Relaxed structures from a DFT study of these cases:
- the reaction tBuCOOH → O2CtBu* + H* (by O-H scission; tBuCOOH = pivalic acid) on amorphous HfO2 with 6.7 OH per nm²
- the reaction OH* + tBuCOOH → O2CtBu* + H2O (tBuCOOH = pivalic acid) on amorphous HfO2 with 6.7 OH per nm²
- pivalic acid adsorbed on amorphous HfO2 with 6.7 OH per nm²

They can include metastable forms and reference structures, such as a clean host or a free molecule. Learned potentials proposed many of the starting structures, and made any amorphous part.

A slab (C5H24Hf28O65), relaxed in r2SCAN+rVV10 with the first 49 atoms held:
122
Lattice="11.0452 0 0 -0.3012 10.8186 0 0 0 32.5" pbc="T T F"
H 3.936 6.808 6
O 4.146 7.474 6.655
H 0.503 1.544 7.021
H 2.618 3.776 7.006
O 1.034 0.885 7.479
O 1.971 3.436 7.627
H 6.892 8.544 7.691
O 1.544 9.102 7.87
O 9.528 8.735 8.066
Hf 3.057 7.979 8.209
H 4.377 10.627 8.22
O 2.018 6.307 8.3
O 4.565 9.685 8.312
O 6.901 8.256 8.61
Hf -0.088 9.996 8.558
O 10.165 4.413 8.75
Hf 2.333 1.742 8.914
O 4.261 1.958 8.916
Hf 1.026 4.792 8.981
H 6.879 6.044 8.958
O 9.872 0.572 9.287
O 6.962 5.309 9.578
O 7.57 2.533 9.751
Hf 8.725 8.243 9.782
O 1.72 0.124 9.932
Hf 5.617 9.168 10.042
O 1.548 3.061 10.13
Hf 8.717 4.309 10.109
O 3.958 7.954 10.117
Hf 5.618 2.347 10.356
O 9.403 6.454 10.39
O 10.53 9.066 10.431
O 5.564 0.263 10.567
Hf 8.797 1.012 10.78
O 7.66 9.826 10.836
O 0.983 5.385 10.872
O 5.046 4.194 10.951
O 6.887 7.56 10.973
O 9.74 2.813 11.216
Hf 6.206 5.764 11.69
O 1.466 8.172 11.661
Hf 0.732 10.249 11.7
Hf -0.152 6.857 11.828
Hf 0.517 3.438 11.92
O 7.726 4.499 11.956
O 4.279 2.08 12.061
O 6.846 1.814 12.203
Hf 3.387 7.977 12.179
O 5.192 9.052 12.168
O 9.954 0.154 12.257
O 0.977 1.478 12.334
O 4.174 6.112 12.332
O 2.782 10.163 12.541
Hf 5.184 0.305 12.646
O 10.298 5.038 12.591
Hf 4.025 3.999 12.768
O 9.401 8.083 12.793
Hf 7.377 8.727 12.762
O 2.084 3.869 13.165
O 6.732 6.907 13.479
O 6.677 10.461 13.548
Hf 7.471 3.105 13.624
O 5.773 4.245 13.608
O 0.432 9.899 13.723
O 0.383 6.869 13.922
Hf 10.777 1.064 13.959
O -0.088 3.149 14.219
O 3.01 8.107 14.246
O 8.851 1.691 14.251
O 4.371 0.186 14.503
Hf 10.217 5.141 14.572
Hf 10.16 8.562 14.743
Hf 2.232 10.078 14.741
O 8.276 4.688 14.797
H 5.805 4.846 14.926
O 7.98 8.786 14.858
O 3.202 5.206 15.014
O 1.541 1.222 15.066
O 6.527 1.861 15.084
Hf 1.855 3.311 15.16
Hf 7.921 0.149 15.257
O 3.884 2.861 15.295
Hf 7.411 6.685 15.372
Hf 1.928 6.796 15.378
O 9.693 10.512 15.457
O 9.451 6.818 15.626
O 0.74 5.042 15.813
O 5.891 5.284 15.85
O 0.976 8.607 15.863
Hf 4.907 1.296 16.083
O 6.046 10.553 16.596
H 10.481 0.337 16.73
O 3.055 10.678 16.695
Hf 4.181 4.656 16.789
H 5.947 9.606 16.814
O 6.59 7.646 16.927
O 8.461 1.319 17.136
O 2.95 6.44 17.178
O 2.326 3.6 17.25
H 2.418 10.764 17.41
H 6.011 7.133 17.511
O 10.62 0.946 17.559
O 4.998 2.777 17.614
H 8.377 3.933 17.557
H 1.668 4.221 17.586
H 10.133 4.197 17.561
C 9.488 1.546 17.789
H 3.161 6.906 17.99
C 9.271 3.946 18.185
H 5.235 2.766 18.542
O 4.92 5.502 18.484
C 9.466 2.589 18.888
H 9.17 4.732 18.937
H 5.695 5.159 18.933
H 0.584 2.751 19.071
H 7.344 2.287 19.187
C 10.757 2.586 19.702
C 8.256 2.305 19.784
H 10.894 1.635 20.219
H 8.353 1.343 20.291
H 8.175 3.086 20.543
H 10.713 3.379 20.452

A slab (C5H24Hf28O65), relaxed in r2SCAN+rVV10 with the first 49 atoms held:
122
Lattice="11.0452 0 0 -0.3012 10.8186 0 0 0 32.5" pbc="T T F"
H 3.936 6.808 6
O 4.146 7.474 6.655
H 0.503 1.544 7.021
H 2.618 3.776 7.006
O 1.034 0.885 7.479
O 1.971 3.436 7.627
H 6.892 8.544 7.691
O 1.544 9.102 7.87
O 9.528 8.735 8.066
Hf 3.057 7.979 8.209
H 4.377 10.627 8.22
O 2.018 6.307 8.3
O 4.565 9.685 8.312
O 6.901 8.256 8.61
Hf -0.088 9.996 8.558
O 10.165 4.413 8.75
Hf 2.333 1.742 8.914
O 4.261 1.958 8.916
Hf 1.026 4.792 8.981
H 6.879 6.044 8.958
O 9.872 0.572 9.287
O 6.962 5.309 9.578
O 7.57 2.533 9.751
Hf 8.725 8.243 9.782
O 1.72 0.124 9.932
Hf 5.617 9.168 10.042
O 1.548 3.061 10.13
Hf 8.717 4.309 10.109
O 3.958 7.954 10.117
Hf 5.618 2.347 10.356
O 9.403 6.454 10.39
O 10.53 9.066 10.431
O 5.564 0.263 10.567
Hf 8.797 1.012 10.78
O 7.66 9.826 10.836
O 0.983 5.385 10.872
O 5.046 4.194 10.951
O 6.887 7.56 10.973
O 9.74 2.813 11.216
Hf 6.206 5.764 11.69
O 1.466 8.172 11.661
Hf 0.732 10.249 11.7
Hf -0.152 6.857 11.828
Hf 0.517 3.438 11.92
O 7.726 4.499 11.956
O 4.279 2.08 12.061
O 6.846 1.814 12.203
Hf 3.387 7.977 12.179
O 5.192 9.052 12.168
O 9.984 0.158 12.235
O 0.994 1.487 12.342
O 4.177 6.113 12.334
O 2.795 10.169 12.546
Hf 5.185 0.299 12.637
O 10.292 5.04 12.592
Hf 4.029 3.995 12.773
O 9.398 8.092 12.794
Hf 7.374 8.717 12.762
O 2.084 3.901 13.162
O 6.734 6.893 13.476
O 6.686 10.464 13.541
Hf 7.48 3.122 13.611
O 5.776 4.25 13.615
O 0.454 9.895 13.72
O 0.383 6.871 13.918
Hf 10.786 1.059 13.974
O 8.85 1.701 14.192
O -0.084 3.155 14.222
O 3.014 8.106 14.245
O 4.42 0.134 14.517
Hf 10.216 5.15 14.575
Hf 10.15 8.583 14.742
Hf 2.239 10.071 14.745
O 8.278 4.689 14.813
H 5.812 4.847 14.946
O 7.944 8.763 14.862
O 3.206 5.221 15.032
O 1.561 1.234 15.069
O 6.55 1.866 15.109
Hf 1.843 3.325 15.144
Hf 7.955 0.165 15.22
O 3.887 2.869 15.225
O 9.657 10.502 15.349
Hf 7.41 6.7 15.376
Hf 1.916 6.805 15.375
O 9.449 6.828 15.629
O 0.742 5.048 15.812
O 5.892 5.288 15.868
O 0.987 8.617 15.861
Hf 4.874 1.346 16.031
O 6.129 10.579 16.718
O 3.08 10.698 16.698
Hf 4.17 4.693 16.803
H 5.996 9.612 16.836
O 6.566 7.672 16.927
O 8.675 1.402 17.021
O 2.352 3.573 17.23
H 9.765 3.756 17.217
O 2.924 6.456 17.186
H 2.446 10.796 17.413
H 5.987 7.157 17.509
O 5.01 2.802 17.582
H 1.674 4.151 17.599
H 6.928 0.397 18.044
H 10.865 2.609 17.987
H 3.127 6.92 18.001
C 8.295 1.68 18.157
C 10.104 3.368 18.178
H 7.465 4.213 18.189
H 5.408 2.765 18.453
O 4.876 5.557 18.499
O 7.303 1.05 18.742
H 10.555 4.19 18.738
C 8.93 2.795 18.961
H 5.613 5.206 19.001
C 7.863 3.885 19.154
H 8.313 4.747 19.651
H 7.045 3.52 19.782
H 10.141 1.471 20.194
C 9.387 2.25 20.319
H 8.551 1.835 20.881
H 9.83 3.061 20.9

A slab (C5H24Hf28O65), relaxed in r2SCAN+rVV10 with the first 49 atoms held:
122
Lattice="11.0452 0 0 -0.3012 10.8186 0 0 0 32.5" pbc="T T F"
H 3.936 6.808 6
O 4.146 7.474 6.655
H 0.503 1.544 7.021
H 2.618 3.776 7.006
O 1.034 0.885 7.479
O 1.971 3.436 7.627
H 6.892 8.544 7.691
O 1.544 9.102 7.87
O 9.528 8.735 8.066
Hf 3.057 7.979 8.209
H 4.377 10.627 8.22
O 2.018 6.307 8.3
O 4.565 9.685 8.312
O 6.901 8.256 8.61
Hf -0.088 9.996 8.558
O 10.165 4.413 8.75
Hf 2.333 1.742 8.914
O 4.261 1.958 8.916
Hf 1.026 4.792 8.981
H 6.879 6.044 8.958
O 9.872 0.572 9.287
O 6.962 5.309 9.578
O 7.57 2.533 9.751
Hf 8.725 8.243 9.782
O 1.72 0.124 9.932
Hf 5.617 9.168 10.042
O 1.548 3.061 10.13
Hf 8.717 4.309 10.109
O 3.958 7.954 10.117
Hf 5.618 2.347 10.356
O 9.403 6.454 10.39
O 10.53 9.066 10.431
O 5.564 0.263 10.567
Hf 8.797 1.012 10.78
O 7.66 9.826 10.836
O 0.983 5.385 10.872
O 5.046 4.194 10.951
O 6.887 7.56 10.973
O 9.74 2.813 11.216
Hf 6.206 5.764 11.69
O 1.466 8.172 11.661
Hf 0.732 10.249 11.7
Hf -0.152 6.857 11.828
Hf 0.517 3.438 11.92
O 7.726 4.499 11.956
O 4.279 2.08 12.061
O 6.846 1.814 12.203
Hf 3.387 7.977 12.179
O 5.192 9.052 12.168
O 9.971 0.176 12.237
O 1 1.496 12.355
O 4.184 6.129 12.356
O 2.783 10.166 12.537
Hf 5.204 0.301 12.648
O 10.286 5.051 12.591
Hf 4.035 3.954 12.812
O 9.402 8.108 12.812
Hf 7.372 8.742 12.771
O 2.063 4.03 13.159
O 6.779 6.884 13.446
Hf 7.477 3.107 13.612
O 5.803 4.325 13.618
O 6.675 10.456 13.609
O 0.447 9.903 13.718
O 0.405 6.861 13.92
Hf 10.736 1.064 13.972
O -0.086 3.162 14.179
O 8.821 1.714 14.3
O 2.999 8.141 14.269
O 4.366 0.195 14.485
Hf 10.265 5.138 14.571
Hf 10.144 8.603 14.749
Hf 2.23 10.104 14.726
O 3.837 2.882 14.841
O 8.3 4.725 14.786
H 5.777 4.964 14.856
O 7.906 8.692 14.898
O 1.502 1.257 15.096
O 6.5 1.939 15.087
Hf 1.852 3.317 15.089
O 3.256 5.343 15.112
Hf 7.506 6.64 15.288
O 9.628 10.492 15.292
Hf 7.896 0.153 15.379
Hf 1.884 6.85 15.384
O 9.512 6.815 15.631
O 0.783 5.01 15.826
O 5.881 5.442 15.801
O 0.96 8.644 15.879
Hf 4.784 1.486 15.961
O 5.836 10.792 16.611
O 3.015 10.811 16.689
Hf 4.201 4.939 16.826
H 5.535 9.964 16.99
O 2.604 3.493 17.147
O 8.615 1.218 17.234
O 6.916 7.418 17.229
H 2.613 0.172 17.321
O 2.856 6.561 17.269
O 5.191 3.1 17.395
H 6.153 3.181 17.422
O 8.164 9.861 17.439
H 7.321 8.233 17.591
H 1.888 3.844 17.69
H 6.233 6.945 17.816
C 8.878 0.158 17.879
H 0.314 1.115 17.857
H 0.08 10.169 17.924
H 2.971 7.099 18.054
O 5.134 5.942 18.407
C 0.177 0.25 18.511
H 5.62 5.385 19.023
C 9.793 0.225 19.09
H 9.646 2.383 19.243
H 0.895 0.31 19.334
H 9.527 8.897 19.416
C 9.529 1.506 19.879
C 9.313 9.81 19.972
H 8.515 1.514 20.286
H 8.293 9.746 20.357
H 10.23 1.579 20.714
H 9.995 9.863 20.824

A slab (C5H24Hf28O65), relaxed in r2SCAN+rVV10 with the first 49 atoms held:
122
Lattice="11.0452 0 0 -0.3012 10.8186 0 0 0 32.5" pbc="T T F"
H 3.936 6.808 6
O 4.146 7.474 6.655
H 0.503 1.544 7.021
H 2.618 3.776 7.006
O 1.034 0.885 7.479
O 1.971 3.436 7.627
H 6.892 8.544 7.691
O 1.544 9.102 7.87
O 9.528 8.735 8.066
Hf 3.057 7.979 8.209
H 4.377 10.627 8.22
O 2.018 6.307 8.3
O 4.565 9.685 8.312
O 6.901 8.256 8.61
Hf -0.088 9.996 8.558
O 10.165 4.413 8.75
Hf 2.333 1.742 8.914
O 4.261 1.958 8.916
Hf 1.026 4.792 8.981
H 6.879 6.044 8.958
O 9.872 0.572 9.287
O 6.962 5.309 9.578
O 7.57 2.533 9.751
Hf 8.725 8.243 9.782
O 1.72 0.124 9.932
Hf 5.617 9.168 10.042
O 1.548 3.061 10.13
Hf 8.717 4.309 10.109
O 3.958 7.954 10.117
Hf 5.618 2.347 10.356
O 9.403 6.454 10.39
O 10.53 9.066 10.431
O 5.564 0.263 10.567
Hf 8.797 1.012 10.78
O 7.66 9.826 10.836
O 0.983 5.385 10.872
O 5.046 4.194 10.951
O 6.887 7.56 10.973
O 9.74 2.813 11.216
Hf 6.206 5.764 11.69
O 1.466 8.172 11.661
Hf 0.732 10.249 11.7
Hf -0.152 6.857 11.828
Hf 0.517 3.438 11.92
O 7.726 4.499 11.956
O 4.279 2.08 12.061
O 6.846 1.814 12.203
Hf 3.387 7.977 12.179
O 5.192 9.052 12.168
O 9.954 0.155 12.258
O 0.979 1.478 12.337
O 4.175 6.113 12.334
O 2.779 10.163 12.539
Hf 5.185 0.305 12.644
O 10.297 5.039 12.591
Hf 4.027 3.996 12.774
O 9.403 8.085 12.794
Hf 7.379 8.724 12.761
O 2.083 3.879 13.163
O 6.737 6.907 13.479
O 6.679 10.46 13.546
Hf 7.477 3.109 13.621
O 5.78 4.25 13.605
O 0.431 9.902 13.724
O 0.385 6.868 13.922
Hf 10.778 1.066 13.962
O -0.086 3.15 14.213
O 3.008 8.109 14.246
O 8.852 1.693 14.252
O 4.374 0.178 14.497
Hf 10.222 5.142 14.574
Hf 10.162 8.565 14.744
Hf 2.233 10.078 14.74
O 8.284 4.684 14.811
H 5.811 4.858 14.913
O 7.981 8.787 14.859
O 3.206 5.214 15.012
O 1.535 1.224 15.072
O 6.528 1.859 15.075
Hf 1.855 3.313 15.154
Hf 7.916 0.153 15.252
O 3.878 2.858 15.255
Hf 7.42 6.691 15.375
Hf 1.928 6.797 15.378
O 9.688 10.516 15.462
O 9.46 6.821 15.627
O 0.742 5.034 15.821
O 5.895 5.298 15.837
O 0.976 8.61 15.863
Hf 4.899 1.311 16.068
O 6.046 10.57 16.6
O 3.055 10.691 16.69
H 10.447 0.287 16.755
Hf 4.194 4.676 16.784
H 5.937 9.628 16.825
O 6.62 7.636 16.946
O 8.446 1.339 17.154
O 2.376 3.577 17.235
O 2.955 6.456 17.171
H 2.421 10.777 17.408
H 6.055 7.116 17.54
O 10.568 0.831 17.634
O 5.071 2.817 17.573
H 1.71 4.158 17.62
C 9.449 1.454 17.869
H 3.165 6.913 17.989
H 5.84 2.882 18.145
H 10.418 4.004 18.078
H 7.87 3.621 18.336
O 4.92 5.546 18.471
H 0.49 2.883 18.883
C 10.567 3.376 18.962
C 9.445 2.34 19.101
H 5.562 5.133 19.05
C 8.093 3.037 19.233
H 7.302 2.3 19.392
H 10.572 4.025 19.84
H 8.112 3.71 20.092
H 10.68 0.963 20.248
C 9.709 1.45 20.325
H 8.94 0.681 20.426
H 9.697 2.066 21.227

A slab (C5H24Hf28O65), relaxed in r2SCAN+rVV10 with the first 49 atoms held:
122
Lattice="11.0452 0 0 -0.3012 10.8186 0 0 0 32.5" pbc="T T F"
H 3.936 6.808 6
O 4.146 7.474 6.655
H 0.503 1.544 7.021
H 2.618 3.776 7.006
O 1.034 0.885 7.479
O 1.971 3.436 7.627
H 6.892 8.544 7.691
O 1.544 9.102 7.87
O 9.528 8.735 8.066
Hf 3.057 7.979 8.209
H 4.377 10.627 8.22
O 2.018 6.307 8.3
O 4.565 9.685 8.312
O 6.901 8.256 8.61
Hf -0.088 9.996 8.558
O 10.165 4.413 8.75
Hf 2.333 1.742 8.914
O 4.261 1.958 8.916
Hf 1.026 4.792 8.981
H 6.879 6.044 8.958
O 9.872 0.572 9.287
O 6.962 5.309 9.578
O 7.57 2.533 9.751
Hf 8.725 8.243 9.782
O 1.72 0.124 9.932
Hf 5.617 9.168 10.042
O 1.548 3.061 10.13
Hf 8.717 4.309 10.109
O 3.958 7.954 10.117
Hf 5.618 2.347 10.356
O 9.403 6.454 10.39
O 10.53 9.066 10.431
O 5.564 0.263 10.567
Hf 8.797 1.012 10.78
O 7.66 9.826 10.836
O 0.983 5.385 10.872
O 5.046 4.194 10.951
O 6.887 7.56 10.973
O 9.74 2.813 11.216
Hf 6.206 5.764 11.69
O 1.466 8.172 11.661
Hf 0.732 10.249 11.7
Hf -0.152 6.857 11.828
Hf 0.517 3.438 11.92
O 7.726 4.499 11.956
O 4.279 2.08 12.061
O 6.846 1.814 12.203
Hf 3.387 7.977 12.179
O 5.192 9.052 12.168
O 9.959 0.16 12.261
O 0.983 1.476 12.339
O 4.176 6.114 12.33
O 2.797 10.174 12.549
Hf 5.154 0.3 12.636
O 10.295 5.04 12.592
Hf 7.386 8.697 12.747
Hf 4.027 4.002 12.77
O 9.411 8.093 12.79
O 2.088 3.872 13.154
O 6.751 6.882 13.476
O 6.687 10.457 13.495
Hf 7.481 3.128 13.611
O 5.775 4.253 13.612
O 0.454 9.904 13.731
O 0.394 6.873 13.915
Hf 10.785 1.06 13.986
O 8.859 1.724 14.25
O -0.076 3.153 14.215
O 3.024 8.11 14.243
O 4.422 0.173 14.526
Hf 10.223 5.155 14.574
O 8.283 4.695 14.806
Hf 10.16 8.597 14.751
O 7.955 8.766 14.831
Hf 2.255 10.088 14.757
H 5.793 4.9 14.899
O 3.208 5.194 14.995
Hf 7.916 0.133 15.144
O 1.565 1.223 15.075
O 6.572 1.876 15.108
Hf 1.854 3.313 15.145
O 3.893 2.856 15.276
Hf 7.424 6.704 15.394
Hf 1.931 6.802 15.366
O 9.633 10.523 15.395
O 9.467 6.839 15.621
O 0.755 5.049 15.801
O 5.866 5.336 15.83
O 1.002 8.611 15.863
Hf 4.941 1.327 16.106
H 9.387 3.165 16.717
Hf 4.186 4.632 16.749
O 3.121 10.673 16.705
O 6.237 10.689 16.694
O 6.598 7.735 16.906
H 6.152 9.751 16.964
O 2.337 3.601 17.235
O 2.959 6.416 17.176
H 2.532 10.712 17.463
H 10.752 2.4 17.574
C 9.688 2.65 17.634
O 5.009 2.808 17.588
H 1.661 4.213 17.553
H 6.067 7.252 17.553
H 9.127 1.713 17.701
H 10.206 5.329 17.943
H 3.199 6.961 17.928
H 5.703 2.913 18.283
O 7.66 5.029 18.289
H 6.639 5.183 18.33
O 5.145 5.473 18.42
C 7.941 3.859 18.824
C 9.421 3.513 18.882
C 10.29 4.77 18.874
H 0.289 4.481 19.02
O 7.081 3.077 19.217
H 4.922 5.196 19.313
H 10.017 5.437 19.694
H 10.739 2.36 20.135
C 9.696 2.684 20.137
H 9.054 1.807 20.174
H 9.523 3.273 21.041

A slab (C5H24Hf28O65), relaxed in r2SCAN+rVV10 with the first 49 atoms held:
122
Lattice="11.0452 0 0 -0.3012 10.8186 0 0 0 32.5" pbc="T T F"
H 3.936 6.808 6
O 4.146 7.474 6.655
H 0.503 1.544 7.021
H 2.618 3.776 7.006
O 1.034 0.885 7.479
O 1.971 3.436 7.627
H 6.892 8.544 7.691
O 1.544 9.102 7.87
O 9.528 8.735 8.066
Hf 3.057 7.979 8.209
H 4.377 10.627 8.22
O 2.018 6.307 8.3
O 4.565 9.685 8.312
O 6.901 8.256 8.61
Hf -0.088 9.996 8.558
O 10.165 4.413 8.75
Hf 2.333 1.742 8.914
O 4.261 1.958 8.916
Hf 1.026 4.792 8.981
H 6.879 6.044 8.958
O 9.872 0.572 9.287
O 6.962 5.309 9.578
O 7.57 2.533 9.751
Hf 8.725 8.243 9.782
O 1.72 0.124 9.932
Hf 5.617 9.168 10.042
O 1.548 3.061 10.13
Hf 8.717 4.309 10.109
O 3.958 7.954 10.117
Hf 5.618 2.347 10.356
O 9.403 6.454 10.39
O 10.53 9.066 10.431
O 5.564 0.263 10.567
Hf 8.797 1.012 10.78
O 7.66 9.826 10.836
O 0.983 5.385 10.872
O 5.046 4.194 10.951
O 6.887 7.56 10.973
O 9.74 2.813 11.216
Hf 6.206 5.764 11.69
O 1.466 8.172 11.661
Hf 0.732 10.249 11.7
Hf -0.152 6.857 11.828
Hf 0.517 3.438 11.92
O 7.726 4.499 11.956
O 4.279 2.08 12.061
O 6.846 1.814 12.203
Hf 3.387 7.977 12.179
O 5.192 9.052 12.168
O 9.968 0.178 12.26
O 4.178 6.128 12.348
O 0.995 1.497 12.356
Hf 5.157 0.3 12.633
O 10.284 5.043 12.601
O 2.784 10.191 12.554
Hf 7.384 8.699 12.747
Hf 4.039 3.954 12.82
O 9.415 8.102 12.799
O 2.065 4.013 13.153
O 6.755 6.898 13.476
O 6.701 10.469 13.484
Hf 7.481 3.151 13.588
O 5.81 4.322 13.599
O 0.443 9.917 13.732
O 0.402 6.861 13.926
Hf 10.775 1.069 13.995
O -0.058 3.165 14.231
O 3.014 8.124 14.249
O 8.852 1.746 14.275
O 4.467 0.072 14.535
Hf 10.231 5.149 14.581
O 3.875 2.787 14.792
O 8.298 4.703 14.824
Hf 10.148 8.617 14.754
O 7.941 8.776 14.844
Hf 2.247 10.098 14.759
H 5.794 4.904 14.942
O 6.532 1.906 15.044
Hf 7.881 0.156 15.149
O 1.55 1.235 15.08
Hf 1.892 3.318 15.103
O 3.225 5.248 15.121
Hf 7.445 6.718 15.391
Hf 1.923 6.84 15.37
O 9.609 10.536 15.396
O 9.487 6.848 15.616
O 0.765 5.03 15.867
O 5.886 5.352 15.863
O 0.992 8.647 15.862
Hf 4.826 1.457 15.959
O 3.069 10.817 16.697
O 6.153 10.809 16.672
Hf 4.197 4.877 16.897
O 6.712 7.647 16.993
H 6.003 9.907 16.999
H 8.424 2.595 17.055
O 2.684 3.379 17.1
O 2.886 6.576 17.224
H -0.008 4.936 17.272
H 2.71 0.181 17.372
O 5.253 3.029 17.387
H 6.205 3.183 17.431
H 6.143 7.174 17.62
H 9.378 1.266 17.76
H 1.965 3.335 17.771
O 10.255 4.742 17.884
C 8.638 2.043 17.978
H 3.006 7.09 18.026
H 7.722 1.556 18.321
H 7.84 4.614 18.442
O 0.455 2.992 18.525
C 10.43 3.585 18.493
O 4.914 5.763 18.557
C 9.157 2.996 19.073
H 5.556 5.311 19.11
C 8.103 4.068 19.352
H 7.205 3.587 19.752
H 10.233 1.444 20.137
H 8.455 4.797 20.083
C 9.48 2.204 20.338
H 8.576 1.715 20.705
H 9.858 2.86 21.124

A slab (C5H24Hf28O65), relaxed in r2SCAN+rVV10 with the first 49 atoms held:
122
Lattice="11.0452 0 0 -0.3012 10.8186 0 0 0 32.5" pbc="T T F"
H 3.936 6.808 6
O 4.146 7.474 6.655
H 0.503 1.544 7.021
H 2.618 3.776 7.005
O 1.034 0.885 7.479
O 1.971 3.436 7.627
H 6.892 8.544 7.691
O 1.544 9.102 7.87
O 9.528 8.735 8.066
Hf 3.057 7.979 8.209
H 4.377 10.627 8.22
O 2.018 6.307 8.3
O 4.565 9.685 8.312
O 6.901 8.256 8.61
Hf -0.088 9.996 8.558
O 10.165 4.413 8.75
Hf 2.333 1.742 8.914
O 4.261 1.958 8.916
Hf 1.026 4.792 8.981
H 6.879 6.044 8.958
O 9.872 0.572 9.287
O 6.962 5.309 9.578
O 7.57 2.533 9.751
Hf 8.725 8.243 9.782
O 1.72 0.124 9.932
Hf 5.617 9.168 10.042
O 1.548 3.061 10.13
Hf 8.717 4.309 10.109
O 3.958 7.954 10.117
Hf 5.618 2.347 10.356
O 9.403 6.454 10.39
O 10.53 9.066 10.431
O 5.564 0.263 10.567
Hf 8.797 1.012 10.78
O 7.66 9.826 10.836
O 0.983 5.385 10.872
O 5.046 4.194 10.951
O 6.887 7.56 10.973
O 9.74 2.813 11.216
Hf 6.206 5.764 11.69
O 1.466 8.172 11.661
Hf 0.732 10.249 11.7
Hf -0.152 6.857 11.828
Hf 0.517 3.438 11.92
O 7.726 4.499 11.956
O 4.279 2.08 12.061
O 6.846 1.814 12.203
Hf 3.387 7.977 12.179
O 5.192 9.052 12.168
O 9.971 0.175 12.237
O 1 1.496 12.356
O 4.184 6.128 12.356
O 2.784 10.166 12.537
Hf 5.204 0.301 12.647
O 10.286 5.051 12.591
Hf 4.035 3.954 12.812
O 9.402 8.108 12.812
Hf 7.372 8.741 12.771
O 2.063 4.029 13.16
O 6.779 6.884 13.446
Hf 7.477 3.107 13.612
O 5.803 4.324 13.618
O 6.675 10.456 13.61
O 0.448 9.903 13.718
O 0.405 6.862 13.92
Hf 10.736 1.064 13.972
O -0.086 3.162 14.181
O 8.821 1.714 14.299
O 2.999 8.142 14.269
O 4.365 0.196 14.484
Hf 10.265 5.138 14.571
Hf 10.144 8.603 14.749
Hf 2.23 10.104 14.727
O 3.837 2.883 14.845
O 8.3 4.725 14.786
H 5.777 4.963 14.86
O 7.906 8.692 14.897
O 1.502 1.257 15.096
O 6.5 1.939 15.089
Hf 1.851 3.317 15.09
O 3.256 5.344 15.111
Hf 7.506 6.639 15.288
O 9.629 10.492 15.292
Hf 7.896 0.153 15.378
Hf 1.884 6.851 15.384
O 9.511 6.815 15.631
O 0.782 5.012 15.827
O 5.881 5.44 15.803
O 0.96 8.644 15.88
Hf 4.785 1.485 15.962
O 5.836 10.791 16.611
O 3.015 10.809 16.688
Hf 4.199 4.938 16.827
H 5.535 9.962 16.989
O 2.597 3.499 17.149
O 8.616 1.219 17.236
O 6.913 7.419 17.228
H 2.614 0.168 17.322
O 2.857 6.562 17.269
O 5.185 3.098 17.398
H 6.148 3.18 17.428
O 8.164 9.86 17.436
H 7.319 8.232 17.591
H 1.878 3.861 17.68
H 6.233 6.944 17.816
C 8.874 0.158 17.881
H 0.324 1.082 17.878
H 0.063 10.135 17.953
H 2.971 7.102 18.054
O 5.134 5.938 18.408
C 0.168 0.222 18.534
H 5.618 5.38 19.023
C 9.779 0.22 19.1
H 9.667 2.381 19.24
H 0.88 0.275 19.363
H 9.48 8.895 19.438
C 9.525 1.51 19.879
C 9.274 9.814 19.987
H 8.506 1.538 20.27
H 8.25 9.766 20.364
H 10.215 1.575 20.723
H 9.95 9.862 20.844
